Relaxed structures: P-6m2 MoP(10-10) on P42/mnm FeF2(001)

2 cells of MoP(10-10) on 1 of FeF2(001), with [1-21-3] along [100]; the film is strained by +2.7% and +1.1% in the plane and −1.3% along its normal. The learned potential PET-MAD placed the film on the substrate, for up to three pairs of terminations. DFT then relaxed up to 6 Å on each side of the interface, with the rest of the substrate held and the rest of the film rigid, and the same atoms of each slab alone.

The slab of P42/mnm FeF2(001) alone (28 F and 14 Fe atoms), relaxed in r2SCAN+rVV10:
42
Lattice="4.6183 0 0 0 4.6183 0 0 0 34.56" pbc="T T F"
F 3.611 1.003 6.672
F 1.008 3.615 6.673
Fe 2.311 2.31 6.89
Fe 0 0.001 8.167
F 1.37 1.374 8.365
F 3.249 3.243 8.366
F 3.713 0.908 9.854
Fe 2.308 2.31 9.929
F 0.909 3.716 9.853
Fe 0 0 11.451
F 1.391 1.391 11.451
F 3.227 3.227 11.451
F 3.7 0.918 13.116
Fe 2.309 2.309 13.116
F 0.918 3.7 13.116
Fe 0 0 14.781
F 1.391 1.391 14.781
F 3.227 3.227 14.781
F 3.7 0.918 16.447
Fe 2.309 2.309 16.447
F 0.918 3.7 16.447
Fe 0 0 18.112
F 1.391 1.391 18.112
F 3.227 3.227 18.112
F 3.7 0.918 19.777
Fe 2.309 2.309 19.777
F 0.918 3.7 19.777
Fe 0 0 21.443
F 1.391 1.391 21.443
F 3.227 3.227 21.443
F 3.7 0.918 23.108
Fe 2.309 2.309 23.108
F 0.918 3.7 23.108
Fe 4.618 0 24.724
F 1.39 1.392 24.772
F 3.227 3.226 24.773
F 3.681 0.936 26.347
F 0.936 3.683 26.347
Fe 2.308 2.309 26.485
Fe 4.617 0 27.912
F 1.309 1.309 28.065
F 3.308 3.308 28.065

The strained slab of P-6m2 MoP(10-10) alone (10 Mo and 10 P atoms), relaxed in r2SCAN+rVV10:
20
Lattice="4.6183 0 0 0 4.6183 0 0 0 25.6" pbc="T T F"
P 0.134 0.719 6.92
P 2.443 3.028 6.92
Mo 2.443 0.719 7.901
Mo 0.134 3.028 7.901
P 3.598 1.873 9.705
P 1.289 4.182 9.705
Mo 1.289 1.873 10.609
Mo 3.598 4.182 10.609
P 0.134 0.718 12.45
P 2.443 3.027 12.45
Mo 2.443 0.719 13.362
Mo 0.134 3.029 13.362
P 3.597 1.872 15.216
P 1.288 4.181 15.216
Mo 1.29 1.871 16.116
Mo 3.599 4.181 16.116
P 0.137 0.716 18.02
P 2.446 3.025 18.02
Mo 2.446 0.717 18.661
Mo 0.137 3.026 18.661
